Relaxed crystal structures

As2Te3 (P21/m), relaxed in r2SCAN+D4:
{"group": "P2_1/m", "cell": {"a": 7.005, "b": 16.253, "c": 10.436, "beta": 102.95}, "sites": [["As", "2e", 0.384, 0.25, 0.213], ["As", "2e", 0.6001, 0.25, 0.8176], ["As", "4f", 0.0997, 0.1301, 0.8229], ["As", "4f", 0.1049, 0.6199, 0.8067], ["As", "4f", 0.4019, 0.5111, 0.1754], ["Te", "2a", 0, 0, 0], ["Te", "2e", 0.2054, 0.25, 0.6603], ["Te", "2e", 0.767, 0.25, 0.3456], ["Te", "2e", 0.99, 0.25, 0.99], ["Te", "4f", 0.2182, 0.0006, 0.6607], ["Te", "4f", 0.2682, 0.1244, 0.3469], ["Te", "4f", 0.2915, 0.6248, 0.3396], ["Te", "4f", 0.4922, 0.1259, 0.9908]]}

Sb2Te3 (R-3m), relaxed in r2SCAN+D4:
{"group": "R-3m", "cell": {"a": 4.287, "c": 31.203}, "sites": [["Sb", "6c", 0, 0, 0.3968], ["Te", "3a", 0, 0, 0], ["Te", "6c", 0, 0, 0.7843]]}

Sb2Te3 (R-3m), relaxed in optB88-vdW:
{"group": "R-3m", "cell": {"a": 4.347, "c": 31.195}, "sites": [["Sb", "6c", 0, 0, 0.3975], ["Te", "3a", 0, 0, 0], ["Te", "6c", 0, 0, 0.7857]]}

Ta2Te3 (C2/m), relaxed in r2SCAN+D4:
{"group": "C2/m", "cell": {"a": 20.577, "b": 3.525, "c": 12.369, "beta": 143.25}, "sites": [["Ta", "4i", 0.0836, 0, 0.0224], ["Ta", "4i", 0.7277, 0, 0.067], ["Te", "4i", 0.602, 0, 0.2314], ["Te", "4i", 0.3091, 0, 0.3296], ["Te", "4i", 0.9295, 0, 0.2194]]}

Sb2Te3 (P-3c1), relaxed in r2SCAN+D4:
{"group": "P-3c1", "cell": {"a": 11.299, "c": 21.85}, "sites": [["Sb", "4d", "1/3", "2/3", 0.0935], ["Sb", "12g", 0.4764, 0.0967, 0.0913], ["Sb", "12g", 0.1919, 0.2393, 0.09], ["Te", "2b", 0, 0, 0], ["Te", "12g", 0.1423, 0.4291, -0.0011], ["Te", "4d", "2/3", "1/3", 0.1699], ["Te", "12g", 0.813, 0.7613, 0.1677], ["Te", "12g", 0.5225, 0.9029, 0.1698]]}

Bi2Te3 (P-3c1), relaxed in r2SCAN+D4:
{"group": "P-3c1", "cell": {"a": 11.593, "c": 22.257}, "sites": [["Bi", "4d", "1/3", "2/3", 0.0935], ["Bi", "12g", 0.477, 0.0961, 0.0928], ["Bi", "12g", 0.1911, 0.2396, 0.0915], ["Te", "2b", 0, 0, 0], ["Te", "12g", 0.1424, 0.4291, -0.0006], ["Te", "4d", "2/3", "1/3", 0.1707], ["Te", "12g", 0.8122, 0.7614, 0.1682], ["Te", "12g", 0.5231, 0.9033, 0.1702]]}

As2Te3 (R-3m), relaxed in r2SCAN+D4:
{"group": "R-3m", "cell": {"a": 4.048, "c": 30.16}, "sites": [["As", "6c", 0, 0, 0.3945], ["Te", "3a", 0, 0, 0], ["Te", "6c", 0, 0, 0.7804]]}

Bi2Te3 (P-3c1), relaxed in optB88-vdW:
{"group": "P-3c1", "cell": {"a": 11.688, "c": 22.139}, "sites": [["Bi", "4d", "1/3", "2/3", 0.0949], ["Bi", "12g", 0.4774, 0.0962, 0.0943], ["Bi", "12g", 0.1911, 0.2401, 0.0925], ["Te", "2b", 0, 0, 0], ["Te", "12g", 0.1423, 0.4294, -0.0008], ["Te", "4d", "2/3", "1/3", 0.1741], ["Te", "12g", 0.8129, 0.7613, 0.1708], ["Te", "12g", 0.5229, 0.9027, 0.1734]]}

Bi2Te3 (P-31c), relaxed in r2SCAN+D4:
{"group": "P-31c", "cell": {"a": 11.592, "c": 22.268}, "sites": [["Bi", "4f", "1/3", "2/3", 0.0933], ["Bi", "12i", 0.4758, 0.093, 0.0916], ["Bi", "12i", 0.1904, 0.2371, 0.0926], ["Te", "2b", 0, 0, 0], ["Te", "12i", 0.1452, 0.4291, 0.0004], ["Te", "4f", "2/3", "1/3", 0.1665], ["Te", "12i", 0.8071, 0.7616, 0.1696], ["Te", "12i", 0.5264, 0.9055, 0.17]]}

Bi2Te3 (P63mc), relaxed in r2SCAN+D4:
{"group": "P6_3mc", "cell": {"a": 4.39, "c": 21.344}, "sites": [["Bi", "2a", 0, 0, 0.1543], ["Bi", "2b", "1/3", "2/3", 0.3465], ["Te", "2b", "1/3", "2/3", 0.074], ["Te", "2b", "1/3", "2/3", 0.7502], ["Te", "2a", 0, 0, 0.4267]]}

Bi2Te3 (P-3m1), relaxed in r2SCAN+D4:
{"group": "P-3m1", "cell": {"a": 4.386, "c": 10.808}, "sites": [["Bi", "2d", "1/3", "2/3", 0.1898], ["Te", "1a", 0, 0, 0], ["Te", "2d", "2/3", "1/3", 0.3485]]}
